Relaxed structures from a DFT study of interstitial H near the interface of HfO2/SiO2 on Si(110)

They can include metastable forms and reference structures, such as a clean host or a free molecule. Learned potentials proposed many of the starting structures, and made any amorphous part.

A periodic cell (H9Hf68O260Si244, charge +1), relaxed in HSE06:
581
Lattice="10.8885 11.549 0 -10.8885 11.549 0 -0.6497 0.8591 35.8661" pbc="T T T"
Si 2.409 5.853 0.21
Si 2.395 17.411 0.185
Si -2.854 5.989 0.291
Si 1.178 7.904 0.34
Si -4.166 7.965 0.258
Si 6.725 7.968 0.283
Si 2.555 9.849 0.275
Si -8.341 9.859 0.253
Si -2.987 10.036 0.326
Si 7.909 10.037 0.346
Si -2.86 17.539 0.319
Si 1.165 19.462 0.321
Si -4.116 15.508 0.38
Si 6.766 15.506 0.352
Si -4.385 11.932 0.517
Si 6.502 11.925 0.528
Si -2.77 13.593 0.528
Si 8.108 13.594 0.524
Si -8.298 13.687 0.482
Si 2.59 13.685 0.472
Si 1.113 15.492 0.545
Si 1.113 3.943 0.556
Si -9.65 11.773 0.566
Si 1.246 11.766 0.573
Si 3.937 5.959 2.105
Si 3.928 17.513 2.086
Si -5.575 7.903 2.181
Si 5.315 7.902 2.2
Si -6.995 9.793 2.224
Si 3.901 9.793 2.239
Si -1.552 5.976 2.288
Si -0.172 7.915 2.293
Si -1.56 9.855 2.261
Si -5.532 15.609 2.292
Si 5.351 15.616 2.27
Si -1.542 17.527 2.299
Si -0.165 19.467 2.29
Si -1.555 21.403 2.275
Si -1.449 2.094 2.425
Si -5.704 11.752 2.396
Si 5.184 11.755 2.405
Si -1.444 13.644 2.431
Si -6.955 13.722 2.388
Si 3.932 13.725 2.38
Si -0.116 0.17 2.457
Si -0.196 4.054 2.456
Si -0.117 11.716 2.458
Si -0.188 15.602 2.454
Si 2.591 5.984 4.123
Si 2.594 17.535 4.115
Si -2.883 5.994 4.217
Si -4.269 7.892 4.162
Si 1.19 7.889 4.213
Si 6.625 7.891 4.174
Si -8.315 9.792 4.199
Si -2.893 9.807 4.205
Si 2.569 9.791 4.205
Si 7.996 9.809 4.213
Si -4.247 11.732 4.239
Si 6.642 11.733 4.245
Si -4.223 15.617 4.239
Si 6.659 15.619 4.224
Si -2.878 17.542 4.225
Si 1.194 19.44 4.211
Si 1.209 4.085 4.311
Si -9.637 11.73 4.31
Si 1.251 11.731 4.31
Si -8.346 13.703 4.275
Si -2.902 13.664 4.265
Si 2.544 13.705 4.271
Si 7.984 13.668 4.261
Si 1.212 15.636 4.311
Si -1.528 5.985 6.141
Si 3.916 5.976 6.099
Si -5.607 7.89 6.096
Si 5.281 7.889 6.102
Si -6.951 9.812 6.127
Si -1.529 9.808 6.139
Si 3.938 9.811 6.13
Si -5.608 11.746 6.145
Si 5.28 11.746 6.148
Si -5.602 15.609 6.14
Si 5.286 15.61 6.132
Si -1.524 17.534 6.147
Si 3.917 17.526 6.093
Si -0.146 19.441 6.15
Si -1.527 21.357 6.144
Si -1.521 2.127 6.178
Si -0.166 4.065 6.221
Si -0.15 7.891 6.151
Si -0.167 11.739 6.162
Si 10.722 11.74 6.161
Si -6.952 13.683 6.16
Si -1.519 13.676 6.181
Si 3.936 13.683 6.157
Si -0.163 15.614 6.221
Si -2.901 5.982 8.042
Si -4.278 7.888 8.027
Si 6.611 7.888 8.032
Si -9.661 11.743 8.028
Si 1.228 11.743 8.028
Si -2.899 17.531 8.046
Si 1.21 4.05 8.14
Si 2.578 5.964 8.066
Si 1.23 7.902 8.059
Si -8.304 9.823 8.062
Si -2.914 9.807 8.057
Si 2.583 9.822 8.064
Si 7.975 9.807 8.06
Si -4.255 11.752 8.061
Si 6.634 11.751 8.063
Si -8.315 13.68 8.074
Si -2.888 13.678 8.105
Si 2.574 13.68 8.072
Si 8 13.678 8.104
Si -4.25 15.6 8.064
Si 1.211 15.599 8.139
Si 6.638 15.599 8.057
Si 2.579 17.513 8.062
Si 1.231 19.452 8.059
Si -1.474 5.996 9.902
Si -5.642 7.885 9.947
Si -0.191 11.728 9.864
Si -1.472 17.546 9.905
Si -0.191 23.278 9.864
Si -1.484 2.123 10.011
Si 3.914 5.931 10.03
Si -0.138 7.917 9.963
Si 5.246 7.885 9.951
Si -6.978 9.826 10.025
Si -1.536 9.816 9.966
Si 3.91 9.825 10.027
Si -5.622 11.753 9.972
Si 5.266 11.752 9.973
Si -6.996 13.686 10.021
Si -1.483 13.672 10.012
Si 3.893 13.685 10.019
Si -5.583 15.577 10.003
Si 5.305 15.577 9.998
Si 3.914 17.48 10.026
Si -0.137 19.466 9.963
Si -1.535 21.365 9.968
Si -0.162 4.071 10.068
Si -0.161 15.62 10.068
Si -9.767 11.732 11.747
Si 1.121 11.731 11.747
Si -2.803 5.999 11.789
Si -4.187 7.879 11.772
Si 6.702 7.879 11.776
Si -4.221 11.769 11.844
Si 6.668 11.769 11.845
Si -8.521 13.717 11.848
Si 2.368 13.717 11.847
Si -4.034 15.573 11.798
Si 6.854 15.572 11.794
Si -2.803 17.548 11.791
Si 1.241 7.865 11.87
Si -2.858 9.824 11.924
Si 8.03 9.825 11.926
Si 1.242 19.414 11.872
Si 2.542 5.938 11.983
Si -8.372 9.842 11.959
Si 2.516 9.842 11.96
Si -2.785 13.607 11.972
Si 8.103 13.608 11.971
Si 2.543 17.487 11.98
Si 1.028 4.068 12.123
Si 1.029 15.617 12.121
Si -5.515 15.651 13.523
Si 5.373 15.651 13.52
Si -5.737 11.982 13.595
Si 5.151 11.981 13.595
Si -7.051 13.893 13.593
Si 3.838 13.892 13.591
Si -5.51 8.007 13.668
Si 5.378 8.007 13.671
Si -6.796 9.922 13.73
Si 4.092 9.921 13.731
Si -0.139 11.71 13.69
Si -0.139 23.26 13.69
Si -1.613 5.991 13.792
Si 4.07 6.005 13.793
Si -0.085 7.779 13.773
Si -1.405 9.686 13.823
Si -1.612 17.54 13.793
Si 4.071 17.554 13.79
Si -0.085 19.329 13.775
Si -1.404 21.236 13.824
Si -1.672 1.897 14.1
Si -0.451 3.989 14.141
Si -1.672 13.446 14.101
Si -0.45 15.538 14.138
O -9.669 11.863 14.666
O 1.22 11.86 14.665
H -5.016 12.231 14.844
H 5.872 12.228 14.845
H -2.601 6.202 14.886
H -2.6 17.75 14.887
O -4.545 8.336 14.955
O 6.342 8.337 14.96
O -7.593 14.332 15.121
O 3.296 14.332 15.119
O 0.819 7.794 15.179
O -5.255 15.509 15.192
O 5.634 15.509 15.188
O 0.815 19.344 15.184
O 3.509 5.476 15.283
O -2.148 9.335 15.261
O 3.51 17.025 15.281
O -2.148 20.885 15.261
O -7.046 9.704 15.355
O 3.841 9.707 15.357
O -2.643 13.023 15.394
O 8.247 13.023 15.394
O 0.238 15.777 15.649
O 0.234 4.227 15.653
Si -6.778 15.584 15.835
Si 4.111 15.584 15.831
Si -3.621 9.231 15.921
Si 7.268 9.232 15.923
O -4.042 10.791 16.11
O 6.848 10.792 16.112
Si -9.646 11.53 16.232
Si 1.241 11.527 16.232
O 0.418 10.144 16.369
O 0.418 21.696 16.37
Si 0.909 8.616 16.555
Si -3.272 12.134 16.618
Si 7.619 12.136 16.62
Si 0.908 20.167 16.558
Si -7.459 9.902 16.88
Si 3.428 9.902 16.881
O -8.204 11.342 16.919
O 2.682 11.34 16.922
O -10.388 12.688 17.015
O 0.496 12.684 17.013
Si -0.142 4.495 17.189
O 2.403 8.671 17.174
Si -0.137 16.046 17.184
O 2.404 20.222 17.174
O -3.703 8.494 17.342
O 7.19 8.496 17.345
O -1.496 5.376 17.357
O -6.842 15.473 17.425
O 4.048 15.472 17.422
O -1.491 16.929 17.353
O -4.351 12.968 17.521
O 6.539 12.971 17.52
O -2.104 11.653 17.636
O 8.786 11.655 17.639
O -0.061 8.025 17.676
O -0.06 19.58 17.683
O -0.476 3.16 18.031
O 1.045 5.246 17.997
O -0.47 14.712 18.026
O 1.051 16.8 17.99
O -6.381 9.912 18.088
O 4.507 9.912 18.089
Si 0.474 1.926 18.396
Si 0.474 13.474 18.393
O -3.842 5.886 18.643
O -3.836 17.435 18.644
Si -2.253 5.754 18.708
Si -2.247 17.303 18.706
O -8.96 13.864 19.008
O 1.931 13.857 19.003
Si -4.371 13.354 19.1
Si 6.518 13.356 19.099
O -1.913 7.33 19.157
Hf -4.039 7.939 19.165
Si -0.414 8.003 19.227
O -1.909 18.878 19.161
Hf -4.033 19.49 19.167
Si -0.412 19.555 19.234
O -3.584 14.719 19.34
O 7.304 14.72 19.343
Hf -7.243 15.267 19.335
Hf 3.645 15.264 19.331
Hf -1.769 11.136 19.486
Hf 9.121 11.14 19.489
O -0.108 1.015 19.641
Si 1.238 5.544 19.598
Si -6.671 9.485 19.643
Si 4.22 9.488 19.645
O -0.109 12.565 19.639
Si 1.242 17.094 19.592
O -6.12 7.911 19.662
O 4.775 7.915 19.668
O -5.879 13.609 19.745
O 5.009 13.609 19.742
O 2.824 5.572 19.83
O 2.828 17.123 19.827
O -3.176 9.627 19.873
O 7.714 9.627 19.881
O 0.579 6.986 19.982
O -0.519 9.438 19.966
O -3.624 12.167 19.965
O 7.264 12.168 19.964
O 0.581 18.533 19.984
O -0.517 20.993 19.969
O -1.904 4.993 20.094
O -8.159 9.8 20.131
O 2.73 9.797 20.131
O -1.895 16.535 20.087
O 0.563 4.381 20.487
O 0.573 15.92 20.472
O -5.877 16.333 20.5
O 5.009 16.326 20.5
Hf -3.903 4.555 20.722
O -5.659 10.134 20.719
O 5.227 10.142 20.722
Hf -3.898 16.105 20.718
O -4.204 6.722 21.01
O -4.197 18.272 21.011
Hf -9.281 13.013 21.066
Hf 1.608 13.012 21.061
O -7.892 14.497 21.126
O 2.995 14.496 21.123
Hf 4.485 6.644 21.405
Hf 4.476 18.189 21.401
O -1.857 11.286 21.529
O 9.03 11.298 21.532
Hf -3.98 10.761 21.584
Hf 6.909 10.767 21.587
O -7.72 12.03 21.791
O 3.168 12.03 21.791
Hf -0.802 4.684 21.931
Hf -0.796 16.193 21.917
O 3.093 7.972 22.035
O -10.173 11.202 21.991
O 0.717 11.2 21.988
Hf -6.299 13.647 21.961
Hf 4.588 13.65 21.96
O 3.082 19.515 22.025
O -1.354 7.441 22.103
Hf -8.409 9.997 22.137
Hf 2.48 9.999 22.136
O -4.503 14.613 22.059
O 6.384 14.612 22.065
O -1.351 19.023 22.1
Hf -0.907 9.427 22.225
Hf -0.902 20.999 22.236
O -2.829 5.033 22.526
O -2.81 16.579 22.513
O -3.107 9.208 22.585
O 7.776 9.223 22.602
O -5.232 12.006 22.624
O 5.654 12.01 22.631
O -1.444 2.9 22.712
O -1.453 14.413 22.691
O 1.009 2.157 22.823
O 3.396 5.586 22.794
Hf -3.173 7.126 22.805
O 1.005 13.707 22.817
O 3.389 17.125 22.786
Hf -3.156 18.679 22.799
O 0.941 8.782 22.937
O 0.942 20.337 22.947
O 0.516 5.564 22.999
O 0.5 17.105 22.983
O -5.296 7.391 23.102
O 5.602 7.397 23.101
Hf -0.756 12.418 23.229
Hf 10.129 12.439 23.239
Hf 1.772 18.527 23.442
Hf 1.782 6.986 23.453
O -7.135 14.441 23.713
Hf -3.317 14.441 23.743
O 3.754 14.434 23.713
O -7.109 10.019 23.758
O 3.777 10.024 23.763
Hf 7.57 14.463 23.754
O -1.105 10.483 23.892
O -2.659 12.514 23.892
O 8.227 12.541 23.892
O -1.108 22.055 23.902
O -4.916 16.235 24.445
O 5.972 16.229 24.461
Hf -6.879 16.377 24.514
Hf 4.006 16.384 24.517
Hf -6.024 8.485 24.613
Hf 4.874 8.492 24.605
O -4.614 10.119 24.637
Hf -5.928 11.671 24.568
Hf 4.951 11.684 24.57
O 6.265 10.132 24.654
Hf -8.984 13.844 24.73
Hf 1.898 13.847 24.724
O -2.564 18.262 24.743
O -2.569 6.732 24.757
O 3.328 7.117 24.85
O -4.84 13.414 24.805
O 6.05 13.414 24.827
O 3.322 18.653 24.832
O -10.699 12.71 25.015
O 0.188 12.699 25.008
O 2.089 4.278 25.268
O -7.765 12.327 25.254
O 3.116 12.335 25.262
O 2.085 15.822 25.259
O 0.681 6.812 25.374
Hf -2.621 10.542 25.409
Hf 8.262 10.539 25.415
O 0.683 18.349 25.36
O -2.94 15.061 25.638
O -2.945 3.525 25.658
Hf -3.75 5.452 26.015
O -5.036 7.086 26.003
O -1.197 9.216 26.014
Hf -3.747 16.988 25.998
O -5.026 18.638 26.005
O -1.234 20.74 25.991
Hf -1.104 7.337 26.114
Hf -1.101 18.869 26.104
O -2.01 12.033 26.477
O 8.892 12.016 26.482
O -6.403 9.225 26.59
O 4.494 9.212 26.598
O -5.653 11.802 26.633
O 5.205 11.79 26.644
O 3.898 5.414 26.657
Hf -4.428 13.88 26.741
O 3.89 16.955 26.651
Hf 1.751 5.671 26.792
Hf 6.448 13.905 26.754
Hf 1.752 17.218 26.791
O -9.285 13.611 26.886
O 1.588 13.606 26.893
Hf -0.115 12.084 27.047
O -3.534 9.872 27.089
O 7.338 9.865 27.109
Hf -10.99 12.081 27.052
O -6.473 14.106 27.21
O 4.409 14.105 27.23
O -2.306 6.137 27.328
O -2.312 17.683 27.313
Hf 4.44 7.334 27.44
O -9.163 10.842 27.374
O 1.724 10.829 27.367
Hf -7.644 12.35 27.406
Hf 3.23 12.365 27.413
O -4.651 15.807 27.397
O 6.231 15.826 27.421
Hf -6.446 7.337 27.458
O 0.148 4.692 27.581
O 2.43 7.539 27.617
O 0.137 16.232 27.566
O 2.428 19.084 27.603
Hf -5.196 10.205 27.906
Hf 5.676 10.225 27.9
O -0.149 7.446 27.989
O -0.151 18.984 27.982
Hf 1.096 9.046 28.245
Hf 1.115 20.591 28.267
Hf -6.482 15.723 28.405
Hf 4.393 15.745 28.425
O -0.42 1.776 28.482
O 2.471 4.572 28.479
O -0.489 10.472 28.505
O 6.829 13.134 28.505
O -4.054 13.161 28.516
O -0.441 13.322 28.479
O 2.451 16.097 28.467
O -0.498 22.009 28.492
Hf 1.043 3.059 28.702
Hf 1.021 14.607 28.712
O -5.565 8.504 28.933
Hf -1.125 5.688 28.985
O 5.196 8.553 29.008
O -6.609 11.44 29.015
O 4.266 11.447 29.037
Hf -1.12 17.247 28.962
O -5.888 17.616 29.002
O 4.889 17.619 29.033
O -8.252 13.398 29.263
O 2.609 13.38 29.288
O -2.634 4.641 29.746
O -2.804 11.327 29.732
O 8.065 11.293 29.718
O -2.646 16.211 29.721
Si -1.344 10.672 29.877
Si -1.349 22.21 29.864
Si -3.576 12.725 29.982
Si 7.313 12.7 29.969
O 0.194 4.355 30.139
O 1.75 8.943 30.076
O 0.183 15.936 30.121
O 1.752 20.514 30.066
O 4.68 14.843 30.323
O -6.217 14.881 30.326
O -1.613 9.21 30.408
O -1.626 20.751 30.41
O -1.148 6.769 30.647
Hf -5.532 7.232 30.634
Hf 5.393 7.211 30.58
Hf -6.79 12.695 30.587
Hf 4.094 12.705 30.596
O 8.317 13.756 30.631
O -1.157 18.302 30.647
O -2.589 13.792 30.655
O -0.402 11.505 30.889
O 6.015 12.446 30.895
O -4.868 12.477 30.909
O -0.429 23.059 30.875
O -3.663 7.589 30.999
O -3.667 19.124 30.953
Si -2.722 3.753 31.082
Si -2.737 15.347 31.071
Si -2.106 7.923 31.219
Si -2.093 19.459 31.215
O -6.893 8.405 31.383
Si 2.254 8.514 31.53
O 3.968 8.569 31.506
Si 2.403 20.05 31.49
H 4.251 9.496 31.556
O 0.411 13.919 31.594
O 0.433 2.33 31.65
Si 0.05 3.906 31.706
Si 0.035 15.501 31.691
Si -5.723 15.645 31.716
Si 5.188 15.597 31.722
O 4.836 17.144 31.705
O -6.104 17.205 31.681
O 1.911 7.013 31.931
O 6.784 15.454 31.892
O -4.122 15.555 31.871
O 1.799 18.609 31.909
O -1.498 4.09 32.114
O 3.379 11.579 32.088
O -7.588 11.795 32.13
Si -11.094 12.46 32.144
Si -0.192 12.503 32.123
O -1.513 15.68 32.103
O 1.996 21.084 32.648
O 1.113 4.665 32.66
O 1.854 9.527 32.685
O 1.097 16.235 32.654
O -1.936 8.31 32.78
O 4.42 14.639 32.814
O -6.47 14.721 32.832
O -1.988 19.829 32.781
O -1.569 12.675 32.937
O 9.293 12.66 32.936
Si -8.596 11.039 33.144
O -10.01 11.808 33.126
O 0.956 11.922 33.087
Si 1.317 6.18 33.204
Si 2.281 11.032 33.153
Si 1.289 17.769 33.178
O -0.145 6.667 33.62
O -0.184 18.193 33.65
Si -1.298 7.676 34.097
Si -1.326 19.216 34.103
O 2.288 6.408 34.492
Si -1.91 12.694 34.512
Si 8.967 12.699 34.512
Si -6.525 14.641 34.463
Si 4.363 14.607 34.452
O 2.266 17.976 34.471
O -8.133 10.932 34.703
O 2.749 10.901 34.699
O -2.419 6.856 34.915
H -5.715 8.787 34.932
O -2.72 11.334 34.879
O 8.175 11.332 34.899
O -2.707 14.042 34.94
O 8.15 14.04 34.928
O -8.066 14.641 34.945
O 2.822 14.618 34.932
O 5.133 15.953 34.94
O -2.453 18.408 34.925
O -0.613 8.83 35
H 5.178 8.788 34.953
O 5.041 13.236 35.001
O -5.838 13.27 34.994
O -5.76 15.985 34.969
O -0.643 20.382 34.993
O -0.508 1.248 35.242
O -0.493 12.744 35.238
H -0.463 4.649 35.267
H -0.479 16.18 35.272
